Relaxed structures from a DFT study of the C vacancy at the C core of the Lomer edge dislocation in SiC (F-43m)

They can include metastable forms and reference structures, such as a clean host or a free molecule. Learned potentials proposed many of the starting structures, and made any amorphous part.

The defect in the perfect supercell (C287Si288, charge +1, net moment 1 μB), relaxed in r2SCAN:
575
Lattice="16.0065 -15.0911 0 16.0065 15.0911 0 0 0 12.3218" pbc="T T T"
C 16.005 -13.208 0
Si 17.786 -12.576 0
C 12.449 -10.696 -0.001
C 17.786 -10.69 0
Si 14.228 -10.064 0
Si 19.565 -10.059 0
C 8.893 -8.175 0
C 14.228 -8.178 0
C 19.568 -8.172 -0.001
Si 10.672 -7.546 0
Si 16.006 -7.547 0
Si 21.345 -7.542 0
C 10.671 -5.66 0
C 16.006 -5.661 0
Si 7.115 -5.03 0
Si 12.449 -5.032 0
Si 17.783 -5.031 0
Si 23.124 -5.025 0.003
C 28.472 -3.164 0.017
C 7.114 -3.143 0
C 12.448 -3.145 0
C 17.78 -3.144 0.001
Si 3.56 -2.514 0
Si 8.893 -2.515 0
Si 14.226 -2.516 0
Si 19.551 -2.512 0.002
C 3.557 -0.628 0
C 8.892 -0.628 0
C 14.226 -0.63 0
C 19.558 -0.627 0.001
C 30.231 -0.637 0
Si 0.002 -0.001 0
Si 5.337 0.001 0
Si 10.67 -0.001 0
Si 16.003 0 0
Si 21.331 0.007 0.002
Si 26.673 -0.006 0.003
C 5.336 1.889 0
C 10.671 1.887 0
C 16.005 1.886 0
C 21.338 1.89 0.001
Si 7.114 2.516 0
Si 12.45 2.512 0
Si 17.782 2.516 0
Si 23.113 2.525 0.002
Si 28.454 2.51 0
C 7.116 4.406 0
C 12.451 4.401 0.001
C 17.785 4.402 0
C 23.118 4.406 0.001
Si 8.894 5.029 0
Si 14.23 5.026 0.001
Si 19.562 5.032 0
Si 24.898 5.032 0
C 8.899 6.923 0
C 14.231 6.914 0.001
C 19.564 6.918 0
Si 10.68 7.528 0.003
Si 16.011 7.543 0.001
Si 21.343 7.547 0
C 10.695 9.424 0.017
C 16.011 9.43 0.001
C 21.343 9.433 0
Si 12.476 10.043 0.011
Si 17.79 10.06 0.001
C 17.787 11.947 0.001
Si 14.248 12.574 0.003
Si 15.118 -12.577 1.54
C 15.117 -10.692 1.54
C 20.454 -10.688 1.54
Si 11.561 -10.062 1.54
Si 16.896 -10.061 1.54
C 11.561 -8.177 1.54
C 16.897 -8.175 1.54
C 22.234 -8.171 1.54
Si 8.004 -7.545 1.54
Si 13.339 -7.547 1.54
Si 18.675 -7.546 1.54
C 8.004 -5.659 1.54
C 13.339 -5.661 1.54
C 18.676 -5.659 1.539
C 24.012 -5.655 1.538
Si 9.782 -5.031 1.54
Si 15.116 -5.032 1.54
Si 20.452 -5.029 1.54
Si 25.786 -5.032 1.536
C 4.447 -3.143 1.541
C 9.781 -3.144 1.54
C 15.115 -3.145 1.541
C 20.445 -3.142 1.541
C 25.783 -3.14 1.482
Si 6.226 -2.515 1.54
Si 11.559 -2.516 1.54
Si 16.891 -2.515 1.541
Si 27.568 -2.512 1.536
C 0.888 -0.63 1.54
C 6.224 -0.628 1.54
C 11.559 -0.629 1.54
C 16.893 -0.629 1.541
C 22.225 -0.625 1.542
C 27.564 -0.632 1.538
Si 2.669 0.001 1.54
Si 8.003 0 1.54
Si 13.337 -0.001 1.54
Si 18.668 0.002 1.541
Si 29.346 0 1.541
C 2.667 1.887 1.54
C 8.003 1.888 1.54
C 13.338 1.886 1.541
C 18.672 1.887 1.541
C 24.005 1.892 1.541
C 29.344 1.883 1.54
Si 4.447 2.516 1.54
Si 9.781 2.515 1.54
Si 15.116 2.514 1.541
Si 20.448 2.519 1.541
Si 25.787 2.515 1.54
C 9.782 4.404 1.54
C 15.118 4.401 1.541
C 20.452 4.403 1.541
C 25.788 4.398 1.539
Si 6.225 5.031 1.541
Si 11.562 5.025 1.542
Si 16.896 5.03 1.541
Si 22.23 5.034 1.541
C 11.566 6.915 1.544
C 16.898 6.916 1.541
C 22.231 6.918 1.541
Si 8.003 7.546 1.542
Si 13.347 7.538 1.544
Si 18.676 7.546 1.541
C 13.35 9.425 1.548
C 18.676 9.432 1.541
Si 15.127 10.056 1.544
Si 20.455 10.062 1.541
C 15.121 11.943 1.544
Si 16.902 12.576 1.542
Si 22.213 -2.506 1.551
Si 23.995 0.013 1.551
C 16.006 -13.206 3.08
Si 17.785 -12.576 3.08
C 12.45 -10.692 3.08
C 17.785 -10.69 3.08
Si 14.229 -10.061 3.08
Si 19.564 -10.061 3.08
C 8.893 -8.176 3.08
C 14.229 -8.176 3.08
C 19.565 -8.174 3.08
Si 10.672 -7.546 3.08
Si 16.007 -7.546 3.08
Si 21.341 -7.546 3.081
C 10.672 -5.661 3.08
C 16.007 -5.66 3.08
C 21.343 -5.658 3.079
Si 7.115 -5.03 3.08
Si 12.45 -5.032 3.08
Si 17.784 -5.031 3.08
Si 23.118 -5.031 3.081
C 7.114 -3.144 3.08
C 12.448 -3.145 3.08
C 17.782 -3.144 3.081
C 23.118 -3.142 3.077
C 28.449 -3.145 3.077
Si 3.559 -2.514 3.081
Si 8.893 -2.515 3.08
Si 14.226 -2.516 3.081
Si 19.556 -2.513 3.083
Si 24.888 -2.507 3.069
C 3.556 -0.628 3.08
C 8.892 -0.628 3.08
C 14.226 -0.63 3.081
C 19.56 -0.628 3.081
C 24.897 -0.628 3.077
C 30.232 -0.631 3.08
Si 0.001 0 3.081
Si 5.336 0.001 3.08
Si 10.67 0 3.08
Si 16.003 0 3.081
Si 21.333 0.005 3.083
Si 26.677 0.002 3.081
C 5.335 1.887 3.08
C 10.67 1.887 3.08
C 16.005 1.886 3.08
C 21.339 1.889 3.081
C 26.677 1.884 3.079
Si 7.114 2.515 3.08
Si 12.449 2.513 3.081
Si 17.782 2.516 3.081
Si 23.116 2.52 3.083
Si 28.457 2.515 3.081
C 7.114 4.404 3.08
C 12.45 4.401 3.082
C 17.785 4.402 3.08
C 23.12 4.403 3.081
Si 8.892 5.03 3.081
Si 14.23 5.027 3.082
Si 19.563 5.032 3.081
Si 24.899 5.031 3.08
C 8.893 6.92 3.08
C 14.231 6.914 3.083
C 19.564 6.918 3.08
Si 10.671 7.546 3.08
Si 16.011 7.543 3.082
Si 21.343 7.547 3.081
C 10.669 9.439 3.077
C 16.011 9.43 3.083
C 21.343 9.433 3.08
Si 12.452 10.059 3.081
Si 17.79 10.06 3.082
C 17.786 11.947 3.082
Si 14.228 12.576 3.08
Si 15.118 -12.576 4.621
C 15.118 -10.691 4.621
C 20.453 -10.689 4.621
Si 11.561 -10.061 4.621
Si 16.896 -10.061 4.621
C 11.561 -8.176 4.621
C 16.897 -8.175 4.621
C 22.232 -8.173 4.621
Si 8.004 -7.545 4.621
Si 13.34 -7.546 4.621
Si 18.674 -7.546 4.621
C 8.004 -5.66 4.621
C 13.339 -5.661 4.621
C 18.675 -5.659 4.621
C 24.009 -5.657 4.621
Si 9.783 -5.031 4.621
Si 15.117 -5.031 4.621
Si 20.451 -5.03 4.621
Si 25.786 -5.03 4.621
C 4.447 -3.143 4.621
C 9.781 -3.144 4.621
C 15.116 -3.145 4.621
C 20.452 -3.143 4.621
C 25.785 -3.142 4.621
Si 6.226 -2.515 4.621
Si 11.559 -2.516 4.621
Si 16.891 -2.515 4.621
Si 22.226 -2.512 4.621
Si 27.566 -2.513 4.621
C 0.888 -0.63 4.621
C 6.224 -0.628 4.621
C 11.559 -0.629 4.621
C 16.893 -0.629 4.621
C 22.229 -0.628 4.621
C 27.564 -0.63 4.621
Si 2.668 0 4.621
Si 8.003 0 4.621
Si 13.337 -0.001 4.621
Si 18.668 0.002 4.621
Si 24.005 0.003 4.621
Si 29.346 0.001 4.621
C 2.667 1.886 4.621
C 8.003 1.888 4.621
C 13.338 1.886 4.621
C 18.672 1.887 4.621
C 24.008 1.886 4.621
C 29.345 1.885 4.621
Si 4.446 2.515 4.621
Si 9.781 2.515 4.621
Si 15.116 2.513 4.621
Si 20.448 2.519 4.621
Si 25.788 2.516 4.621
C 9.782 4.404 4.621
C 15.118 4.399 4.621
C 20.452 4.403 4.621
C 25.788 4.4 4.621
Si 6.224 5.03 4.621
Si 11.56 5.03 4.621
Si 16.896 5.029 4.621
Si 22.23 5.034 4.621
C 11.56 6.921 4.621
C 16.898 6.916 4.621
C 22.232 6.918 4.621
Si 8.002 7.545 4.621
Si 13.341 7.544 4.621
Si 18.677 7.546 4.621
C 13.339 9.432 4.621
C 18.677 9.432 4.621
Si 15.12 10.059 4.621
Si 20.456 10.062 4.621
C 15.113 11.946 4.621
Si 16.896 12.576 4.621
C 16.006 -13.206 6.161
Si 17.785 -12.576 6.161
C 12.45 -10.692 6.161
C 17.785 -10.69 6.161
Si 14.229 -10.061 6.161
Si 19.564 -10.061 6.161
C 8.893 -8.176 6.161
C 14.229 -8.176 6.161
C 19.565 -8.174 6.161
Si 10.672 -7.546 6.161
Si 16.007 -7.546 6.161
Si 21.341 -7.546 6.161
C 10.672 -5.661 6.161
C 16.008 -5.66 6.161
C 21.343 -5.658 6.162
Si 7.115 -5.03 6.161
Si 12.45 -5.032 6.161
Si 17.784 -5.031 6.161
Si 23.118 -5.031 6.16
C 7.114 -3.144 6.161
C 12.448 -3.145 6.161
C 17.782 -3.144 6.16
C 23.118 -3.143 6.165
C 28.449 -3.145 6.164
Si 3.559 -2.514 6.16
Si 8.893 -2.515 6.161
Si 14.226 -2.516 6.161
Si 19.556 -2.513 6.159
Si 24.888 -2.507 6.172
C 3.556 -0.628 6.161
C 8.892 -0.628 6.161
C 14.226 -0.63 6.161
C 19.56 -0.628 6.16
C 24.897 -0.628 6.165
C 30.232 -0.631 6.161
Si 0.001 0 6.161
Si 5.336 0.001 6.161
Si 10.67 0 6.161
Si 16.003 0 6.161
Si 21.333 0.005 6.158
Si 26.677 0.002 6.16
C 5.335 1.887 6.161
C 10.67 1.887 6.161
C 16.005 1.886 6.161
C 21.339 1.889 6.16
C 26.677 1.884 6.162
Si 7.114 2.515 6.161
Si 12.449 2.513 6.16
Si 17.782 2.516 6.161
Si 23.116 2.52 6.159
Si 28.457 2.515 6.161
C 7.114 4.404 6.161
C 12.45 4.401 6.159
C 17.785 4.402 6.161
C 23.12 4.403 6.16
Si 8.892 5.03 6.161
Si 14.23 5.027 6.16
Si 19.563 5.032 6.161
Si 24.899 5.03 6.161
C 8.893 6.92 6.161
C 14.231 6.914 6.158
C 19.564 6.918 6.161
Si 10.671 7.546 6.161
Si 16.011 7.543 6.16
Si 21.343 7.547 6.161
C 10.669 9.439 6.164
C 16.011 9.43 6.158
C 21.343 9.433 6.161
Si 12.452 10.059 6.16
Si 17.79 10.06 6.16
C 17.786 11.947 6.159
Si 14.228 12.576 6.161
Si 15.118 -12.577 7.701
C 15.117 -10.692 7.701
C 20.454 -10.688 7.701
Si 11.561 -10.062 7.702
Si 16.896 -10.061 7.701
C 11.561 -8.177 7.702
C 16.897 -8.175 7.702
C 22.234 -8.171 7.702
Si 8.004 -7.545 7.701
Si 13.339 -7.547 7.701
Si 18.675 -7.546 7.702
C 8.004 -5.659 7.701
C 13.339 -5.661 7.701
C 18.676 -5.659 7.702
C 24.012 -5.655 7.704
Si 9.782 -5.031 7.701
Si 15.116 -5.032 7.701
Si 20.452 -5.029 7.701
Si 25.786 -5.032 7.705
C 4.447 -3.143 7.701
C 9.781 -3.144 7.701
C 15.115 -3.145 7.701
C 20.445 -3.142 7.701
Si 6.226 -2.515 7.701
Si 11.559 -2.516 7.701
Si 16.891 -2.515 7.7
Si 22.213 -2.506 7.69
Si 27.568 -2.512 7.705
C 0.888 -0.63 7.701
C 6.224 -0.628 7.701
C 11.559 -0.629 7.701
C 16.893 -0.629 7.701
C 22.225 -0.625 7.7
C 27.564 -0.632 7.704
Si 2.669 0.001 7.701
Si 8.003 0 7.701
Si 13.337 -0.001 7.701
Si 18.668 0.002 7.7
Si 23.995 0.013 7.69
Si 29.346 0 7.7
C 2.667 1.887 7.701
C 8.003 1.888 7.701
C 13.338 1.886 7.701
C 18.672 1.887 7.701
C 24.005 1.892 7.701
C 29.344 1.883 7.702
Si 4.447 2.516 7.701
Si 9.781 2.515 7.701
Si 15.116 2.514 7.701
Si 20.448 2.519 7.7
Si 25.787 2.515 7.702
C 9.782 4.404 7.701
C 15.118 4.401 7.7
C 20.452 4.403 7.701
C 25.788 4.398 7.702
Si 6.225 5.031 7.701
Si 11.562 5.025 7.699
Si 16.896 5.03 7.701
Si 22.23 5.034 7.7
C 11.566 6.915 7.697
C 16.898 6.916 7.7
C 22.231 6.918 7.701
Si 8.003 7.546 7.7
Si 13.347 7.538 7.697
Si 18.676 7.546 7.701
C 13.35 9.425 7.693
C 18.676 9.432 7.7
Si 15.127 10.056 7.697
Si 20.455 10.062 7.701
C 15.121 11.943 7.697
Si 16.902 12.576 7.699
C 25.783 -3.14 7.76
C 16.005 -13.208 9.241
Si 17.786 -12.576 9.242
C 12.449 -10.696 9.242
C 17.786 -10.69 9.242
Si 14.228 -10.064 9.241
Si 19.565 -10.059 9.241
C 8.893 -8.175 9.241
C 14.228 -8.178 9.242
C 19.568 -8.172 9.242
Si 10.672 -7.546 9.242
Si 16.006 -7.547 9.242
Si 21.345 -7.542 9.241
C 10.671 -5.66 9.241
C 16.006 -5.661 9.242
C 21.349 -5.654 9.245
Si 7.115 -5.03 9.241
Si 12.449 -5.032 9.241
Si 17.783 -5.031 9.241
Si 23.124 -5.025 9.239
C 28.472 -3.164 9.224
C 7.114 -3.143 9.241
C 12.448 -3.145 9.241
C 17.78 -3.144 9.241
C 23.09 -3.141 9.246
Si 3.56 -2.514 9.241
Si 8.893 -2.515 9.241
Si 14.226 -2.516 9.241
Si 19.551 -2.512 9.24
C 3.557 -0.628 9.241
C 8.892 -0.628 9.241
C 14.226 -0.63 9.241
C 19.558 -0.627 9.241
C 24.886 -0.602 9.247
C 30.231 -0.637 9.241
Si 0.002 -0.001 9.242
Si 5.337 0.001 9.241
Si 10.67 -0.001 9.241
Si 16.003 0 9.241
Si 21.331 0.007 9.24
Si 26.673 -0.006 9.239
C 5.336 1.889 9.241
C 10.671 1.887 9.241
C 16.005 1.886 9.241
C 21.338 1.89 9.241
C 26.675 1.877 9.245
Si 7.115 2.516 9.242
Si 12.45 2.512 9.241
Si 17.782 2.516 9.241
Si 23.113 2.525 9.24
Si 28.454 2.51 9.241
C 7.116 4.406 9.241
C 12.451 4.401 9.241
C 17.785 4.402 9.241
C 23.118 4.406 9.241
Si 8.894 5.029 9.242
Si 14.23 5.026 9.241
Si 19.562 5.032 9.241
Si 24.898 5.032 9.241
C 8.899 6.923 9.241
C 14.231 6.914 9.24
C 19.564 6.918 9.241
Si 10.68 7.528 9.238
Si 16.011 7.543 9.241
Si 21.343 7.547 9.241
C 10.695 9.424 9.224
C 16.011 9.43 9.24
C 21.343 9.433 9.241
Si 12.476 10.043 9.23
Si 17.79 10.06 9.241
C 17.787 11.947 9.241
Si 14.248 12.574 9.238
Si 24.815 -2.457 9.25
Si 15.114 -12.585 10.782
C 15.114 -10.697 10.782
C 20.458 -10.683 10.782
Si 11.56 -10.062 10.782
Si 16.895 -10.064 10.782
C 11.561 -8.177 10.782
C 16.896 -8.177 10.782
C 22.246 -8.156 10.782
Si 8.004 -7.545 10.782
Si 13.339 -7.547 10.782
Si 18.674 -7.546 10.782
C 8.004 -5.659 10.782
C 13.339 -5.661 10.782
C 18.675 -5.659 10.782
C 24.054 -5.604 10.781
Si 25.881 -5.07 10.781
Si 9.782 -5.031 10.782
Si 15.116 -5.032 10.782
Si 20.449 -5.029 10.782
C 4.447 -3.143 10.782
C 9.781 -3.144 10.782
C 15.115 -3.145 10.782
C 20.437 -3.142 10.782
Si 27.636 -2.59 10.782
Si 6.226 -2.514 10.782
Si 11.559 -2.516 10.782
Si 16.89 -2.515 10.782
Si 22.198 -2.505 10.782
C 27.53 -0.69 10.782
C 0.889 -0.63 10.782
C 6.225 -0.628 10.782
C 11.559 -0.629 10.782
C 16.893 -0.629 10.782
C 22.222 -0.623 10.782
Si 2.671 0.002 10.782
Si 8.003 0 10.782
Si 13.337 -0.001 10.782
Si 18.668 0.002 10.782
Si 23.988 0.027 10.782
Si 29.342 -0.024 10.782
C 2.669 1.888 10.782
C 8.003 1.888 10.782
C 13.338 1.886 10.782
C 18.672 1.887 10.782
C 24.002 1.899 10.782
C 29.333 1.866 10.782
Si 4.449 2.518 10.782
Si 9.782 2.514 10.782
Si 15.116 2.513 10.782
Si 20.448 2.519 10.782
Si 25.785 2.517 10.782
C 9.783 4.403 10.782
C 15.118 4.4 10.782
C 20.452 4.403 10.782
C 25.788 4.399 10.782
Si 6.232 5.037 10.782
Si 11.564 5.024 10.782
Si 16.896 5.029 10.782
Si 22.229 5.035 10.782
C 11.566 6.914 10.782
C 16.898 6.916 10.782
C 22.231 6.918 10.782
Si 13.348 7.537 10.782
Si 18.677 7.546 10.782
Si 8.025 7.558 10.782
C 13.347 9.427 10.781
C 18.676 9.432 10.782
Si 15.128 10.056 10.781
Si 20.455 10.062 10.782
C 15.122 11.944 10.781
Si 16.904 12.576 10.782
C 21.349 -5.654 12.318
C 23.09 -3.141 12.317
Si 24.815 -2.457 12.313
C 24.886 -0.602 12.317
C 26.675 1.877 12.318
